Relaxed structures: Mg4Cu5Zn

One point defect at a time was put into Mg4Cu5Zn: Mg vacancy (8-fold site); Mg-on-Zn antisite. The perfect cell has 40 atoms. Its lattice was held, and the atoms relaxed.

Mg4Cu5Zn (P4/mmm), relaxed in r2SCAN+D3(BJ)-ATM:
{"group": "P4/mmm", "cell": {"a": 3.073, "c": 15.185}, "sites": [["Cu", "1c", 0.5, 0.5, 0], ["Cu", "2h", 0.5, 0.5, 0.2056], ["Cu", "2h", 0.5, 0.5, 0.4142], ["Mg", "2g", 0, 0, 0.1025], ["Mg", "2g", 0, 0, 0.3084], ["Zn", "1b", 0, 0, 0.5]]}

A neutral Mg vacancy (8-fold site) in Mg4Cu5Zn (P4/mmm), 40-atom cell, relaxed in r2SCAN:
{"group": "I4mm", "cell": {"a": 6.18, "c": 30.547}, "sites": [["Cu", "8c", 0.2111, 0.2111, 0.0063], ["Cu", "8c", 0.2119, 0.2119, 0.0964], ["Cu", "8c", 0.2344, 0.2344, 0.3981], ["Cu", "8c", 0.2409, 0.2409, 0.7067], ["Cu", "8c", 0.2492, 0.2492, 0.7925], ["Mg", "2a", 0, 0, 0.1582], ["Mg", "2a", 0, 0, 0.3435], ["Mg", "2a", 0, 0, 0.4566], ["Mg", "2a", 0, 0, 0.552], ["Mg", "2a", 0, 0, 0.648], ["Mg", "2a", 0, 0, 0.8472], ["Mg", "2a", 0, 0, 0.9437], ["Mg", "4b", 0, 0.5, 0.0513], ["Mg", "4b", 0, 0.5, 0.1512], ["Mg", "4b", 0, 0.5, 0.3465], ["Mg", "4b", 0, 0.5, 0.4517], ["Zn", "2a", 0, 0, 0.2489], ["Zn", "2a", 0, 0, 0.7511], ["Zn", "4b", 0, 0.5, 0.2491]]}

A neutral Mg vacancy (8-fold site) in Mg4Cu5Zn (P4/mmm), 40-atom cell, relaxed in PBEsol:
{"group": "I4mm", "cell": {"a": 6.16, "c": 30.46}, "sites": [["Cu", "8c", 0.2096, 0.2096, 0.0066], ["Cu", "8c", 0.2105, 0.2105, 0.0961], ["Cu", "8c", 0.232, 0.232, 0.3982], ["Cu", "8c", 0.2403, 0.2403, 0.7067], ["Cu", "8c", 0.249, 0.249, 0.7923], ["Mg", "2a", 0, 0, 0.1583], ["Mg", "2a", 0, 0, 0.3429], ["Mg", "2a", 0, 0, 0.4574], ["Mg", "2a", 0, 0, 0.5523], ["Mg", "2a", 0, 0, 0.6479], ["Mg", "2a", 0, 0, 0.8474], ["Mg", "2a", 0, 0, 0.9434], ["Mg", "4b", 0, 0.5, 0.0513], ["Mg", "4b", 0, 0.5, 0.1511], ["Mg", "4b", 0, 0.5, 0.3464], ["Mg", "4b", 0, 0.5, 0.4518], ["Zn", "2a", 0, 0, 0.2487], ["Zn", "2a", 0, 0, 0.7512], ["Zn", "4b", 0, 0.5, 0.249]]}

A neutral Mg vacancy (8-fold site) in Mg4Cu5Zn (P4/mmm), 40-atom cell, relaxed in r2SCAN+D3(BJ)-ATM:
{"group": "I4mm", "cell": {"a": 6.146, "c": 30.37}, "sites": [["Cu", "8c", 0.2124, 0.2124, 0.0062], ["Cu", "8c", 0.2132, 0.2132, 0.0966], ["Cu", "8c", 0.2353, 0.2353, 0.3981], ["Cu", "8c", 0.241, 0.241, 0.7064], ["Cu", "8c", 0.2494, 0.2494, 0.7927], ["Mg", "2a", 0, 0, 0.158], ["Mg", "2a", 0, 0, 0.3438], ["Mg", "2a", 0, 0, 0.4565], ["Mg", "2a", 0, 0, 0.5519], ["Mg", "2a", 0, 0, 0.6478], ["Mg", "2a", 0, 0, 0.8473], ["Mg", "2a", 0, 0, 0.9439], ["Mg", "4b", 0, 0.5, 0.0513], ["Mg", "4b", 0, 0.5, 0.1512], ["Mg", "4b", 0, 0.5, 0.3466], ["Mg", "4b", 0, 0.5, 0.4516], ["Zn", "2a", 0, 0, 0.2488], ["Zn", "2a", 0, 0, 0.7511], ["Zn", "4b", 0, 0.5, 0.2491]]}

A neutral Mg-on-Zn antisite in Mg4Cu5Zn (P4/mmm), 40-atom cell, relaxed in r2SCAN:
{"group": "I4/mmm", "cell": {"a": 6.18, "c": 30.547}, "sites": [["Cu", "8f", 0.25, 0.25, 0.25], ["Cu", "16m", 0.2391, 0.2391, 0.456], ["Cu", "16m", 0.2486, 0.2486, 0.148], ["Mg", "2a", 0, 0, 0], ["Mg", "4e", 0, 0, 0.0963], ["Mg", "4e", 0, 0, 0.1992], ["Mg", "4e", 0, 0, 0.3008], ["Mg", "4e", 0, 0, 0.4015], ["Mg", "8g", 0, 0.5, 0.0961], ["Mg", "8g", 0, 0.5, 0.199], ["Zn", "2b", 0, 0, 0.5], ["Zn", "4c", 0, 0.5, 0]]}

A neutral Mg-on-Zn antisite in Mg4Cu5Zn (P4/mmm), 40-atom cell, relaxed in PBEsol:
{"group": "I4/mmm", "cell": {"a": 6.16, "c": 30.46}, "sites": [["Cu", "8f", 0.25, 0.25, 0.25], ["Cu", "16m", 0.2389, 0.2389, 0.4561], ["Cu", "16m", 0.2482, 0.2482, 0.1479], ["Mg", "2a", 0, 0, 0], ["Mg", "4e", 0, 0, 0.0961], ["Mg", "4e", 0, 0, 0.1993], ["Mg", "4e", 0, 0, 0.3009], ["Mg", "4e", 0, 0, 0.4015], ["Mg", "8g", 0, 0.5, 0.096], ["Mg", "8g", 0, 0.5, 0.199], ["Zn", "2b", 0, 0, 0.5], ["Zn", "4c", 0, 0.5, 0]]}

A neutral Mg-on-Zn antisite in Mg4Cu5Zn (P4/mmm), 40-atom cell, relaxed in r2SCAN+D3(BJ)-ATM:
{"group": "I4/mmm", "cell": {"a": 6.146, "c": 30.37}, "sites": [["Cu", "8f", 0.25, 0.25, 0.25], ["Cu", "16m", 0.2397, 0.2397, 0.4558], ["Cu", "16m", 0.2488, 0.2488, 0.148], ["Mg", "2a", 0, 0, 0], ["Mg", "4e", 0, 0, 0.0964], ["Mg", "4e", 0, 0, 0.1992], ["Mg", "4e", 0, 0, 0.3008], ["Mg", "4e", 0, 0, 0.4015], ["Mg", "8g", 0, 0.5, 0.0962], ["Mg", "8g", 0, 0.5, 0.199], ["Zn", "2b", 0, 0, 0.5], ["Zn", "4c", 0, 0.5, 0]]}
